Relaxed structures from a DFT study of these cases:
- bis(ethylcyclopentadienyl)ruthenium adsorbed on a full inhibitor layer of aniline (bound by aniline → C6H6N* + ½ H2; 5.4 per nm²) on bare Cu(111)
- the reaction [C6H6N]* + Ru(EtCp)2 → EtCp* + [C6H6N]Ru(EtCp) (Ru(EtCp)2 = bis(ethylcyclopentadienyl)ruthenium) at a full inhibitor layer of aniline (bound by aniline → C6H6N* + ½ H2; 5.4 per nm²) on bare Cu(111)
- the reaction Ru(EtCp)2 → Ru(EtCp)* + EtCp* (Ru(EtCp)2 = bis(ethylcyclopentadienyl)ruthenium) at a full inhibitor layer of aniline (bound by aniline → C6H6N* + ½ H2; 5.4 per nm²) on bare Cu(111)
- bis(ethylcyclopentadienyl)ruthenium adsorbed on a full inhibitor layer of aniline (bound by aniline → C6H6N* + ½ H2; 5.4 per nm²), less one molecule per cell, on bare Cu(111)
- the reaction Ru(EtCp)2 → C14H17Ru* + H* (by C-H scission; Ru(EtCp)2 = bis(ethylcyclopentadienyl)ruthenium) at a full inhibitor layer of aniline (bound by aniline → C6H6N* + ½ H2; 5.4 per nm²), less one molecule per cell, on bare Cu(111)
- the reaction Ru(EtCp)2 → Ru(EtCp)* + EtCp* (Ru(EtCp)2 = bis(ethylcyclopentadienyl)ruthenium) at a full inhibitor layer of aniline (bound by aniline → C6H6N* + ½ H2; 5.4 per nm²), less one molecule per cell, on bare Cu(111)
- the reaction [C6H6N]* + Ru(EtCp)2 → EtCp* + [C6H6N]Ru(EtCp) (Ru(EtCp)2 = bis(ethylcyclopentadienyl)ruthenium) at a full inhibitor layer of aniline (bound by aniline → C6H6N* + ½ H2; 5.4 per nm²), less one molecule per cell, on bare Cu(111)

They can include metastable forms and reference structures, such as a clean host or a free molecule. Learned potentials proposed many of the starting structures, and made any amorphous part.

A slab (C56Cu108H60N7Ru), relaxed in r2SCAN+rVV10 with the first 54 atoms held:
232
Lattice="13.0813 0 0 -6.5407 11.3288 0 0 0 32.5" pbc="T T F"
Cu 2.907 0 6
Cu 7.267 0 6
Cu 11.628 0 6
Cu 0.727 1.259 6
Cu 5.087 1.259 6
Cu 9.448 1.259 6
Cu -1.454 2.518 6
Cu 2.907 2.518 6
Cu 7.267 2.518 6
Cu 0.727 3.776 6
Cu 5.087 3.776 6
Cu 9.448 3.776 6
Cu -1.454 5.035 6
Cu 2.907 5.035 6
Cu 7.267 5.035 6
Cu -3.634 6.294 6
Cu 0.727 6.294 6
Cu 5.087 6.294 6
Cu -1.454 7.553 6
Cu 2.907 7.553 6
Cu 7.267 7.553 6
Cu -3.634 8.811 6
Cu 0.727 8.811 6
Cu 5.087 8.811 6
Cu -5.814 10.07 6
Cu -1.453 10.07 6
Cu 2.907 10.07 6
Cu 1.454 0 8.056
Cu 5.814 0 8.056
Cu 10.174 0 8.056
Cu -0.727 1.259 8.056
Cu 3.634 1.259 8.056
Cu 7.994 1.259 8.056
Cu 1.454 2.518 8.056
Cu 5.814 2.518 8.056
Cu 10.174 2.518 8.056
Cu -0.727 3.776 8.056
Cu 3.634 3.776 8.056
Cu 7.994 3.776 8.056
Cu -2.907 5.035 8.056
Cu 1.454 5.035 8.056
Cu 5.814 5.035 8.056
Cu -0.727 6.294 8.056
Cu 3.634 6.294 8.056
Cu 7.994 6.294 8.056
Cu -2.907 7.553 8.056
Cu 1.454 7.553 8.056
Cu 5.814 7.553 8.056
Cu -5.087 8.811 8.056
Cu -0.727 8.811 8.056
Cu 3.634 8.811 8.056
Cu -2.907 10.07 8.056
Cu 1.454 10.07 8.056
Cu 5.814 10.07 8.056
Cu 6.532 1.211 10.096
Cu 10.894 1.233 10.073
Cu 2.176 1.28 10.139
Cu 0 2.477 10.114
Cu 4.346 2.502 10.09
Cu 8.71 2.515 10.064
Cu 2.175 3.778 10.115
Cu 6.487 3.751 10.1
Cu 10.905 3.754 10.072
Cu 4.319 5.001 10.14
Cu 8.728 5.03 10.092
Cu 0.005 5.053 10.093
Cu -2.216 6.279 10.109
Cu 2.187 6.316 10.129
Cu 6.553 6.28 10.091
Cu 4.363 7.537 10.081
Cu 0.026 7.551 10.149
Cu -2.185 8.791 10.082
Cu 2.172 8.8 10.092
Cu -0.034 10.047 10.141
Cu 4.388 10.034 10.075
Cu -4.352 10.057 10.113
Cu -6.521 11.32 10.099
Cu -2.224 11.303 10.13
Cu 2.143 11.327 10.066
Cu -4.355 7.554 10.161
Cu 6.538 8.745 10.162
Cu 2.93 10.157 11.989
Cu 11.626 0.003 12.086
Cu 5.096 1.217 12.066
Cu 9.45 1.268 12.082
Cu 7.282 2.461 12.064
Cu 11.602 2.489 12.123
Cu 0.672 3.738 12.07
Cu 9.465 3.725 12.096
Cu 7.255 4.937 12.05
Cu -1.477 4.984 12.089
Cu 5.114 6.237 12.056
Cu -1.436 7.493 12.065
Cu 3.009 7.64 12.142
Cu 7.255 10.012 12.068
Cu 2.817 0.085 12.194
Cu 2.958 2.605 12.176
Cu 2.812 5.13 12.185
Cu 9.461 6.231 12.244
Cu 0.684 6.294 12.245
Cu -3.603 8.809 12.184
Cu 0.789 8.817 12.218
Cu 5.151 8.797 12.234
Cu -1.521 10.031 12.168
Cu 0.702 11.317 12.233
Cu 0.671 1.25 12.278
Cu 5.116 3.734 12.265
Cu 7.292 7.428 12.295
N 3.952 3.317 13.85
N 1.806 5.896 13.844
N 3.947 8.43 13.788
N -2.602 9.485 13.826
N 0.679 10.128 13.828
N 1.818 0.767 13.864
H 7.782 4.123 13.868
N 8.439 6.768 13.891
H 7.28 9.604 14.04
H 3.458 4.169 14.114
H 2.306 6.744 14.102
H -1.551 6.976 14.088
H 3.491 9.303 14.053
H -0.221 9.754 14.125
H -3.035 10.358 14.121
H 9.044 0.741 14.198
H 5.472 1.076 14.205
H 2.261 1.63 14.174
H 0.322 3.638 14.186
H 5.175 6.015 14.171
H -4.293 7.651 14.257
C 7.966 4.553 14.861
C 1.428 0.081 15.024
C 1.371 5.325 15.048
C 8.309 5.903 14.988
C -1.697 7.526 15.024
C 4.359 7.847 14.997
C -2.243 8.815 15.01
C -5.649 10.12 14.995
C 1.386 10.414 15.008
C 8.841 0.142 15.087
C 5.112 1.551 15.123
C 4.335 2.71 15.058
C 0.625 4.143 15.107
C 4.96 6.59 15.078
H 7.571 2.676 15.807
C 7.85 3.712 15.957
H 6.749 8.424 16.09
H 0.415 8.864 16.147
H 3.768 9.556 16.136
H -1.037 5.866 16.19
C -1.4 6.883 16.215
H 2.265 6.879 16.242
C 4.153 8.55 16.189
C -2.464 9.438 16.249
C 7.125 9.434 16.157
C 1.102 9.703 16.188
C 9.417 0.507 16.296
C 1.627 0.667 16.284
C 5.48 1.011 16.347
H 10.115 1.337 16.314
H 2.061 1.656 16.343
H -0.354 2.696 16.34
C 3.923 3.284 16.273
C 0.233 3.607 16.326
H 3.314 4.176 16.252
H 5.791 5.087 16.34
C 1.702 5.953 16.261
C 5.31 6.052 16.306
C 8.549 6.373 16.289
H -2.905 10.426 16.272
H 6.091 0.122 16.371
H -4.246 7.408 16.432
C 8.069 4.203 17.241
C 8.426 5.54 17.388
C -1.594 7.525 17.434
C 4.469 7.997 17.418
C -2.13 8.808 17.439
C -5.763 10.03 17.4
C 1.65 10.097 17.399
C -5.243 11.318 17.449
C 5.083 1.6 17.542
C 4.299 2.746 17.492
C 0.598 4.218 17.523
C 1.333 5.399 17.475
C 5.047 6.736 17.488
C 2.539 11.169 17.469
H 10.188 2.881 17.89
H 7.968 3.553 18.102
H 4.285 8.575 18.317
H 1.387 9.542 18.294
H 7.076 9.488 18.306
H 9.511 0.153 18.411
H 1.47 0.474 18.404
H 3.968 3.234 18.404
H 1.618 5.905 18.392
H 8.606 5.953 18.375
H 5.319 6.295 18.44
H -1.348 7.014 18.358
H -2.309 9.329 18.374
H 5.386 1.167 18.489
H 0.296 3.79 18.469
H 11.839 0.918 18.764
C 10.789 2.899 18.784
C 11.655 1.865 19.254
H -2.742 4.925 19.613
C -2.211 3.99 19.7
H 1.863 2.064 19.848
H 8.121 0.173 20.091
H 4.488 10.401 20.203
H 2.967 9.516 20.331
C -0.809 2.304 20.469
H 7.222 2.672 20.464
C -1.301 3.625 20.738
Ru 10.107 2.244 20.76
C 8.431 0.835 20.885
C 1.648 2.138 20.916
C 3.874 9.794 20.872
H 0.209 0.52 21.009
C 7.944 2.162 21.085
H 4.415 8.874 21.1
C 0.255 1.589 21.238
H 1.718 3.194 21.188
H 2.424 1.595 21.459
H -1.023 4.236 21.585
C 9.376 0.533 21.918
C 3.548 10.565 22.146
C 8.581 2.692 22.247
H 0.064 1.689 22.311
H 8.428 3.677 22.662
H 4.47 10.77 22.699
C 9.46 1.689 22.759
H 2.933 9.936 22.802
H 10.09 1.781 23.632

A slab (C56Cu108H60N7Ru), relaxed in r2SCAN+rVV10 with the first 54 atoms held:
232
Lattice="13.0813 0 0 -6.5407 11.3288 0 0 0 32.5" pbc="T T F"
Cu 2.907 0 6
Cu 7.267 0 6
Cu 11.628 0 6
Cu 0.727 1.259 6
Cu 5.087 1.259 6
Cu 9.448 1.259 6
Cu -1.454 2.518 6
Cu 2.907 2.518 6
Cu 7.267 2.518 6
Cu 0.727 3.776 6
Cu 5.087 3.776 6
Cu 9.448 3.776 6
Cu -1.454 5.035 6
Cu 2.907 5.035 6
Cu 7.267 5.035 6
Cu -3.634 6.294 6
Cu 0.727 6.294 6
Cu 5.087 6.294 6
Cu -1.454 7.553 6
Cu 2.907 7.553 6
Cu 7.267 7.553 6
Cu -3.634 8.811 6
Cu 0.727 8.811 6
Cu 5.087 8.811 6
Cu -5.814 10.07 6
Cu -1.453 10.07 6
Cu 2.907 10.07 6
Cu 1.454 0 8.056
Cu 5.814 0 8.056
Cu 10.174 0 8.056
Cu -0.727 1.259 8.056
Cu 3.634 1.259 8.056
Cu 7.994 1.259 8.056
Cu 1.454 2.518 8.056
Cu 5.814 2.518 8.056
Cu 10.174 2.518 8.056
Cu -0.727 3.776 8.056
Cu 3.634 3.776 8.056
Cu 7.994 3.776 8.056
Cu -2.907 5.035 8.056
Cu 1.454 5.035 8.056
Cu 5.814 5.035 8.056
Cu -0.727 6.294 8.056
Cu 3.634 6.294 8.056
Cu 7.994 6.294 8.056
Cu -2.907 7.553 8.056
Cu 1.454 7.553 8.056
Cu 5.814 7.553 8.056
Cu -5.087 8.811 8.056
Cu -0.727 8.811 8.056
Cu 3.634 8.811 8.056
Cu -2.907 10.07 8.056
Cu 1.454 10.07 8.056
Cu 5.814 10.07 8.056
Cu 8.683 -0.001 10.066
Cu 6.531 1.211 10.096
Cu 10.893 1.233 10.073
Cu 2.175 1.28 10.14
Cu 0 2.476 10.115
Cu 4.345 2.502 10.089
Cu 8.71 2.515 10.064
Cu 2.174 3.779 10.115
Cu 6.488 3.751 10.1
Cu 10.905 3.754 10.072
Cu 4.32 5.003 10.139
Cu 8.729 5.029 10.093
Cu 0.004 5.054 10.094
Cu -2.217 6.279 10.11
Cu 2.187 6.317 10.128
Cu 6.554 6.28 10.091
Cu 4.363 7.537 10.081
Cu 0.025 7.551 10.149
Cu -2.186 8.791 10.082
Cu 2.172 8.801 10.091
Cu -0.035 10.046 10.14
Cu 4.388 10.034 10.075
Cu -4.352 10.057 10.114
Cu -6.521 11.32 10.099
Cu -2.224 11.303 10.131
Cu -4.356 7.553 10.164
Cu 6.539 8.746 10.163
Cu 7.257 4.938 12.049
Cu 2.929 10.159 11.987
Cu 11.626 0.004 12.087
Cu 5.094 1.219 12.066
Cu 9.449 1.268 12.083
Cu 7.282 2.462 12.064
Cu 11.601 2.489 12.123
Cu 0.671 3.739 12.069
Cu 9.463 3.724 12.098
Cu -1.479 4.983 12.089
Cu 5.114 6.238 12.056
Cu -1.437 7.492 12.064
Cu 3.011 7.643 12.142
Cu 7.255 10.013 12.07
Cu 2.816 0.087 12.196
Cu 2.957 2.606 12.175
Cu 2.816 5.135 12.183
Cu 0.685 6.295 12.245
Cu -3.605 8.808 12.185
Cu 0.79 8.817 12.214
Cu 5.152 8.799 12.234
Cu -1.523 10.031 12.167
Cu 0.698 11.317 12.229
Cu 0.669 1.249 12.281
Cu 5.116 3.738 12.26
Cu 9.457 6.23 12.251
Cu 7.289 7.428 12.301
N 3.951 3.323 13.842
N 1.819 5.905 13.84
N 3.946 8.446 13.789
N -2.601 9.479 13.825
N 0.675 10.13 13.824
N 1.815 0.772 13.868
H 7.68 4.146 13.891
N 8.426 6.771 13.898
H 3.482 9.32 14.042
H 3.461 4.178 14.105
H 2.315 6.756 14.101
H -1.553 6.967 14.077
H 7.233 9.63 14.053
H -0.222 9.745 14.117
H -3.036 10.351 14.125
H 9.005 0.773 14.202
H 5.421 1.049 14.203
H 2.259 1.637 14.173
H 0.36 3.634 14.168
H 5.182 6.042 14.217
H -4.302 7.654 14.262
C 7.914 4.567 14.876
C 1.443 0.084 15.033
C 1.386 5.329 15.042
C 8.295 5.907 14.997
C -1.691 7.516 15.014
C 4.359 7.885 15.009
C -2.237 8.805 15.005
C -5.651 10.13 15.008
C 1.37 10.429 15.007
C 8.807 0.172 15.09
C 5.087 1.545 15.119
C 4.338 2.722 15.052
C 0.651 4.14 15.094
C 4.965 6.632 15.113
H 7.496 2.7 15.831
C 7.808 3.727 15.975
H 6.76 8.432 16.109
H 0.415 8.867 16.143
H 3.755 9.613 16.114
H 3.369 4.227 16.24
H -1.027 5.852 16.173
C -1.388 6.871 16.202
H 2.265 6.885 16.245
C 4.146 8.61 16.188
C -2.452 9.424 16.248
C 7.151 9.437 16.173
C 1.088 9.717 16.186
C 9.369 0.548 16.302
C 1.682 0.659 16.292
C 5.455 1.008 16.345
H 10.051 1.39 16.321
H 2.127 1.644 16.348
H -0.328 2.682 16.315
C 3.958 3.321 16.264
C 0.253 3.597 16.307
C 1.708 5.955 16.259
C 8.571 6.372 16.293
H -2.894 10.411 16.275
H 6.042 0.104 16.373
H 5.799 5.158 16.409
C 5.314 6.12 16.354
H -4.205 7.402 16.43
C 8.074 4.209 17.253
C 8.459 5.539 17.394
C -1.575 7.509 17.424
C 4.461 8.082 17.428
C -2.112 8.791 17.434
C -5.693 10.019 17.415
C 1.618 10.124 17.4
C 5.086 1.62 17.538
C 4.334 2.787 17.485
C 0.603 4.212 17.507
C 1.333 5.395 17.468
C 5.046 6.826 17.522
C 2.49 11.21 17.475
C -5.16 11.301 17.46
H 10.18 2.759 17.984
H 7.97 3.56 18.115
H -1.327 6.995 18.345
H 4.274 8.678 18.315
H 7.17 9.469 18.323
H 1.349 9.571 18.295
H 9.451 0.204 18.421
H 1.589 0.446 18.413
H 4.03 3.295 18.394
H 0.295 3.781 18.45
H 1.607 5.899 18.389
H 8.671 5.947 18.377
H -2.288 9.31 18.371
H 5.386 1.189 18.486
H 5.318 6.403 18.483
H 11.999 0.874 18.693
C 10.834 2.787 18.84
C 11.791 1.795 19.223
H 2.006 2.216 19.633
C -2.181 3.852 19.789
H 10.299 4.749 19.773
H 7.812 0.759 20.005
H 2.78 9.898 20.038
H 5.207 10.353 20.315
C -0.63 2.237 20.418
C 1.856 2.234 20.714
H 0.543 0.515 20.837
Ru 10.318 2.028 20.813
C -1.188 3.515 20.76
H 4.841 8.686 20.797
C 8.4 0.993 20.881
H 1.873 3.281 21.026
C 4.676 9.737 21.044
C 3.189 10.073 21.037
C 0.527 1.577 21.099
H 2.7 1.725 21.184
C 9.404 0.145 21.458
H 7.667 3.033 21.452
C 8.32 2.196 21.649
H -0.906 4.111 21.617
H 2.658 9.383 21.705
H 5.124 9.922 22.023
H 0.395 1.629 22.184
C 9.942 0.842 22.59
C 9.274 2.102 22.709
H 10.723 0.48 23.243
H 9.47 2.856 23.457

A slab (C56Cu108H60N7Ru), relaxed in r2SCAN+rVV10 with the first 54 atoms held:
232
Lattice="13.0813 0 0 -6.5407 11.3288 0 0 0 32.5" pbc="T T F"
Cu 2.907 0 6
Cu 7.267 0 6
Cu 11.628 0 6
Cu 0.727 1.259 6
Cu 5.087 1.259 6
Cu 9.448 1.259 6
Cu -1.454 2.518 6
Cu 2.907 2.518 6
Cu 7.267 2.518 6
Cu 0.727 3.776 6
Cu 5.087 3.776 6
Cu 9.448 3.776 6
Cu -1.454 5.035 6
Cu 2.907 5.035 6
Cu 7.267 5.035 6
Cu -3.634 6.294 6
Cu 0.727 6.294 6
Cu 5.087 6.294 6
Cu -1.454 7.553 6
Cu 2.907 7.553 6
Cu 7.267 7.553 6
Cu -3.634 8.811 6
Cu 0.727 8.811 6
Cu 5.087 8.811 6
Cu -5.814 10.07 6
Cu -1.453 10.07 6
Cu 2.907 10.07 6
Cu 1.454 0 8.056
Cu 5.814 0 8.056
Cu 10.174 0 8.056
Cu -0.727 1.259 8.056
Cu 3.634 1.259 8.056
Cu 7.994 1.259 8.056
Cu 1.454 2.518 8.056
Cu 5.814 2.518 8.056
Cu 10.174 2.518 8.056
Cu -0.727 3.776 8.056
Cu 3.634 3.776 8.056
Cu 7.994 3.776 8.056
Cu -2.907 5.035 8.056
Cu 1.454 5.035 8.056
Cu 5.814 5.035 8.056
Cu -0.727 6.294 8.056
Cu 3.634 6.294 8.056
Cu 7.994 6.294 8.056
Cu -2.907 7.553 8.056
Cu 1.454 7.553 8.056
Cu 5.814 7.553 8.056
Cu -5.087 8.811 8.056
Cu -0.727 8.811 8.056
Cu 3.634 8.811 8.056
Cu -2.907 10.07 8.056
Cu 1.454 10.07 8.056
Cu 5.814 10.07 8.056
Cu 0 0.002 10.125
Cu 8.682 0.01 10.054
Cu 6.53 1.217 10.089
Cu 2.163 1.286 10.141
Cu 10.901 1.257 10.103
Cu 4.338 2.504 10.079
Cu 8.728 2.501 10.087
Cu 6.49 3.749 10.08
Cu 10.915 3.724 10.11
Cu 2.166 3.784 10.127
Cu 0.004 5.044 10.106
Cu 4.318 5.008 10.129
Cu 8.739 5.017 10.086
Cu -2.217 6.257 10.104
Cu 2.189 6.327 10.129
Cu 6.555 6.28 10.078
Cu -4.356 7.547 10.144
Cu 0.029 7.54 10.122
Cu 4.372 7.545 10.072
Cu -2.185 8.782 10.067
Cu 2.189 8.819 10.092
Cu 6.55 8.756 10.149
Cu -0.033 10.048 10.119
Cu 4.39 10.046 10.068
Cu -4.35 10.058 10.109
Cu -2.23 11.308 10.118
Cu -0.033 2.474 10.19
Cu 7.265 4.94 12.016
Cu 5.125 6.244 12.046
Cu -1.43 7.479 12.03
Cu 2.907 10.19 12.003
Cu 11.634 0.016 12.141
Cu 5.086 1.227 12.051
Cu 7.283 2.458 12.057
Cu 9.454 3.728 12.114
Cu 0.685 3.752 12.107
Cu -1.472 4.978 12.093
Cu 3.057 7.688 12.136
Cu 0.793 8.782 12.147
Cu -1.567 10.025 12.123
Cu 7.271 10.03 12.071
Cu 2.835 0.077 12.195
Cu 9.437 1.284 12.161
Cu 2.953 2.624 12.171
Cu 5.126 3.736 12.204
Cu 2.856 5.176 12.191
Cu 9.443 6.225 12.234
Cu -3.614 8.784 12.162
Cu 5.195 8.792 12.198
Cu 0.662 11.321 12.211
Cu 0.695 1.246 12.299
Cu 0.695 6.27 12.262
Cu 7.286 7.44 12.267
Cu 11.575 2.522 12.54
H 10.159 0.028 13.044
N 0.525 10.028 13.69
N 4.02 3.295 13.811
H 7.116 4.347 13.809
N 1.943 6.05 13.824
N 4.016 8.569 13.782
N -2.609 9.315 13.831
N 1.876 0.756 13.879
H -1.595 6.764 13.903
N 8.339 6.801 13.863
H -0.416 9.674 13.88
H 2.346 6.97 14.005
H 3.571 9.468 13.967
H 5.084 0.794 14.127
H 3.595 4.173 14.104
H 7.126 9.7 14.114
H 2.355 1.607 14.168
H -3.039 10.165 14.191
H -4.351 7.655 14.255
H 0.961 3.624 14.37
H 5.245 6.223 14.365
C -1.417 2.654 14.569
H 8.256 0.859 14.717
H -0.462 2.141 14.723
H -1.259 3.721 14.739
C 7.585 4.64 14.757
C 8.164 5.901 14.919
C -1.691 7.268 14.871
C 4.958 1.373 15.046
C 4.431 2.667 14.998
C 4.446 8.115 15.034
C -2.23 8.557 14.954
C 1.086 10.161 14.98
C 1.593 0.046 15.055
C 1.768 5.475 15.089
C -5.589 10.132 15.052
C 5.052 6.871 15.224
C 1.261 4.187 15.253
C 8.168 0.036 15.42
H 10.482 1.043 15.382
H 9.668 2.609 15.418
H 0.519 8.178 15.534
C 10.628 2.109 15.558
H 7.042 2.761 15.622
C 7.486 3.733 15.798
H -0.87 5.579 15.891
C 0.926 9.114 15.888
C -1.3 6.566 16.001
H 3.78 9.903 16.025
H 2.509 7.195 16.139
C 4.287 3.354 16.211
H 3.885 4.358 16.196
C 2.128 6.192 16.237
C 8.582 6.242 16.216
H 6.873 8.429 16.168
C 4.23 8.926 16.16
C -2.406 9.088 16.24
C 7.323 9.409 16.219
C 2.015 0.547 16.298
C 5.31 0.794 16.256
H 2.542 1.49 16.333
H -2.856 10.065 16.342
H -0.836 11.118 16.273
H -4.075 7.221 16.392
C 1.145 3.632 16.514
C 5.393 6.445 16.499
H 0.723 2.646 16.624
H 5.858 5.479 16.626
C 8.463 0.208 16.764
C 11.137 2.307 16.972
H 8.839 1.158 17.121
C 7.92 4.082 17.067
C 1.228 9.287 17.226
H -2.258 4.482 17.344
C 8.453 5.35 17.267
C -1.448 7.126 17.265
C 4.642 2.776 17.417
C -2.018 8.389 17.372
C 4.553 8.486 17.432
C -5.353 9.925 17.445
H 11.958 0.292 17.481
C 5.151 1.484 17.452
C 2.044 5.622 17.495
C -4.744 11.173 17.473
C 1.572 4.328 17.64
C 5.137 7.238 17.612
C 11.856 1.337 17.739
C -1.817 3.552 17.664
C 1.713 10.507 17.671
H 7.842 3.369 17.873
H 1.082 8.462 17.914
H -1.128 6.577 18.143
H 4.513 3.346 18.331
H 8.793 5.651 18.253
H -2.164 8.846 18.345
H 4.358 9.137 18.278
H 2.143 0.272 18.408
H 5.414 1.01 18.39
H 2.373 6.194 18.356
H 7.58 9.35 18.352
H 1.54 3.857 18.612
H 5.405 6.885 18.602
H 1.944 10.652 18.715
C -0.577 1.995 18.831
C -0.948 3.377 18.784
H 7.571 1.372 19.216
Ru 10.41 2.228 19.201
H -0.619 4.15 19.461
H 0.078 1.531 19.554
C 8.372 1.692 19.864
H 8.101 3.913 19.92
H -2.57 5.492 20.027
C 8.654 3.042 20.236
C 9.326 0.851 20.515
H 2.839 11.103 20.475
H 9.096 5.813 21.026
C 9.78 3.05 21.116
C -2.925 5.556 21.057
C 10.191 1.689 21.281
H -2.403 6.376 21.553
C 10.387 4.24 21.791
H 11.024 1.356 21.884
H -1.622 4.063 21.916
H 9.974 4.314 22.805

A slab (C56Cu108H60N7Ru), relaxed in r2SCAN+rVV10 with the first 54 atoms held:
232
Lattice="13.0813 0 0 -6.5407 11.3288 0 0 0 32.5" pbc="T T F"
Cu 2.907 0 6
Cu 7.267 0 6
Cu 11.628 0 6
Cu 0.727 1.259 6
Cu 5.087 1.259 6
Cu 9.448 1.259 6
Cu -1.454 2.518 6
Cu 2.907 2.518 6
Cu 7.267 2.518 6
Cu 0.727 3.776 6
Cu 5.087 3.776 6
Cu 9.448 3.776 6
Cu -1.454 5.035 6
Cu 2.907 5.035 6
Cu 7.267 5.035 6
Cu -3.634 6.294 6
Cu 0.727 6.294 6
Cu 5.087 6.294 6
Cu -1.454 7.553 6
Cu 2.907 7.553 6
Cu 7.267 7.553 6
Cu -3.634 8.811 6
Cu 0.727 8.811 6
Cu 5.087 8.811 6
Cu -5.814 10.07 6
Cu -1.453 10.07 6
Cu 2.907 10.07 6
Cu 1.454 0 8.056
Cu 5.814 0 8.056
Cu 10.174 0 8.056
Cu -0.727 1.259 8.056
Cu 3.634 1.259 8.056
Cu 7.994 1.259 8.056
Cu 1.454 2.518 8.056
Cu 5.814 2.518 8.056
Cu 10.174 2.518 8.056
Cu -0.727 3.776 8.056
Cu 3.634 3.776 8.056
Cu 7.994 3.776 8.056
Cu -2.907 5.035 8.056
Cu 1.454 5.035 8.056
Cu 5.814 5.035 8.056
Cu -0.727 6.294 8.056
Cu 3.634 6.294 8.056
Cu 7.994 6.294 8.056
Cu -2.907 7.553 8.056
Cu 1.454 7.553 8.056
Cu 5.814 7.553 8.056
Cu -5.087 8.811 8.056
Cu -0.727 8.811 8.056
Cu 3.634 8.811 8.056
Cu -2.907 10.07 8.056
Cu 1.454 10.07 8.056
Cu 5.814 10.07 8.056
Cu 8.682 0.014 10.049
Cu -0.001 0.003 10.121
Cu 6.531 1.221 10.089
Cu 2.162 1.286 10.138
Cu 10.9 1.254 10.095
Cu 4.335 2.504 10.078
Cu 8.728 2.506 10.09
Cu 10.917 3.719 10.126
Cu 2.158 3.784 10.129
Cu 6.488 3.751 10.084
Cu -0.001 5.041 10.109
Cu 4.313 5.007 10.128
Cu 8.74 5.017 10.092
Cu -2.214 6.257 10.106
Cu 2.185 6.324 10.128
Cu 6.557 6.276 10.081
Cu -4.353 7.546 10.141
Cu 0.026 7.54 10.126
Cu 4.371 7.544 10.072
Cu -2.183 8.782 10.068
Cu 2.187 8.815 10.089
Cu 6.549 8.754 10.146
Cu -0.031 10.049 10.118
Cu 4.393 10.045 10.067
Cu -4.35 10.057 10.106
Cu -2.229 11.307 10.116
Cu -0.036 2.472 10.191
Cu 5.085 1.23 12.048
Cu 7.275 4.932 12.027
Cu 5.123 6.241 12.042
Cu -1.432 7.481 12.038
Cu 2.904 10.177 11.985
Cu 11.632 0.021 12.136
Cu 7.286 2.463 12.062
Cu 0.66 3.745 12.117
Cu 9.464 3.727 12.13
Cu -1.48 4.969 12.111
Cu 3.054 7.679 12.136
Cu -1.551 10.026 12.125
Cu 7.267 10.032 12.067
Cu 7.207 0.002 12.195
Cu 2.836 0.078 12.185
Cu 9.447 1.291 12.154
Cu 2.942 2.624 12.169
Cu 5.114 3.736 12.202
Cu 2.841 5.169 12.189
Cu 9.448 6.237 12.237
Cu -3.608 8.791 12.158
Cu 0.793 8.79 12.156
Cu 5.191 8.79 12.2
Cu 0.69 1.246 12.297
Cu 0.681 6.269 12.253
Cu 7.286 7.447 12.254
Cu 11.584 2.515 12.701
H 3.59 11.313 13.001
N 0.577 10.077 13.702
N 3.994 3.307 13.81
H 6.922 4.528 13.804
N 1.903 6.034 13.819
N 4.018 8.538 13.784
N -2.587 9.352 13.817
N 1.884 0.753 13.865
N 8.335 6.872 13.854
H -0.351 9.706 13.916
H -1.549 6.808 13.951
H 2.321 6.948 13.995
H 3.568 9.434 13.972
H 5.125 0.835 14.118
H 3.556 4.179 14.102
H 7.197 9.664 14.101
H 2.348 1.612 14.155
H -3.022 10.206 14.163
H -4.344 7.715 14.256
H 0.823 3.637 14.418
H 5.232 6.184 14.369
H 8.429 0.915 14.612
H 11.346 0.953 14.743
C 11.603 2.016 14.688
C 7.536 4.716 14.697
H -0.412 2.09 14.906
C 8.176 5.945 14.884
C -1.65 7.336 14.906
C 1.593 0.049 15.043
C 4.975 1.404 15.039
C 4.411 2.683 14.997
C 4.461 8.084 15.033
C -2.204 8.621 14.956
C -5.556 10.12 15.042
C 1.17 10.252 14.972
C 1.707 5.479 15.089
C 5.058 6.838 15.226
C 8.322 0.121 15.346
C 1.168 4.205 15.282
H 9.706 2.565 15.545
H 6.986 2.811 15.504
H 10.821 3.889 15.504
H 0.513 8.329 15.632
C 10.757 2.814 15.695
C 7.477 3.757 15.694
C 0.982 9.256 15.932
H -0.825 5.68 15.971
H 3.829 9.886 16.014
C -1.255 6.669 16.056
H 2.477 7.213 16.097
C 5.352 0.834 16.247
C 4.248 3.363 16.212
H 3.823 4.357 16.201
C 2.086 6.215 16.221
C 8.672 6.215 16.169
H 6.921 8.416 16.168
C 4.264 8.904 16.156
C -2.392 9.182 16.228
C 7.344 9.409 16.215
C 1.975 0.579 16.286
H 2.482 1.533 16.318
H -2.857 10.155 16.304
H -0.753 11.175 16.259
H -3.958 7.177 16.368
C 5.413 6.418 16.5
C 1.08 3.672 16.557
H 5.877 5.451 16.629
C 8.667 0.327 16.672
H 0.664 2.686 16.696
C 8.007 4.028 16.945
H 9.084 1.273 16.989
C 11.202 2.59 17.139
C 8.586 5.271 17.178
H 11.528 0.381 17.323
C -1.402 7.266 17.303
C 1.339 9.465 17.252
C 5.167 1.512 17.445
C 4.619 2.789 17.416
C -1.992 8.522 17.378
C 4.591 8.469 17.428
C -5.376 9.955 17.442
C 2.006 5.673 17.491
C -4.797 11.217 17.466
C 5.168 7.217 17.611
C 1.905 10.673 17.629
C 11.637 1.37 17.746
H 7.974 3.275 17.716
C 1.529 4.385 17.664
H -1.704 4.683 17.865
C -1.518 3.637 18.046
H 1.175 8.676 17.977
H 8.998 5.506 18.153
H -1.063 6.758 18.198
H 4.472 3.35 18.333
H 2.346 6.26 18.337
H -2.143 9.004 18.338
H 4.408 9.125 18.272
H 2.055 0.339 18.402
H 5.439 1.04 18.382
H 7.549 9.39 18.354
H 1.503 3.932 18.644
H 5.441 6.868 18.601
H 2.2 10.854 18.651
C -0.732 1.67 18.949
H 7.482 1.55 19.119
C -0.778 3.087 19.138
Ru 10.336 2.338 19.311
H -0.248 0.95 19.591
H 8.006 4.11 19.743
C 8.226 1.888 19.823
H -0.331 3.64 19.952
H -2.337 5.568 20.035
C 8.51 3.247 20.151
C 9.099 1.059 20.589
H 9.158 6.04 20.641
H 2.579 11.31 20.606
C -2.918 5.738 20.942
C 9.562 3.277 21.117
C 9.925 1.915 21.38
H -2.474 6.572 21.488
C 10.132 4.48 21.801
H 10.694 1.596 22.069
H -1.939 4.239 22.145
H 9.544 4.674 22.707
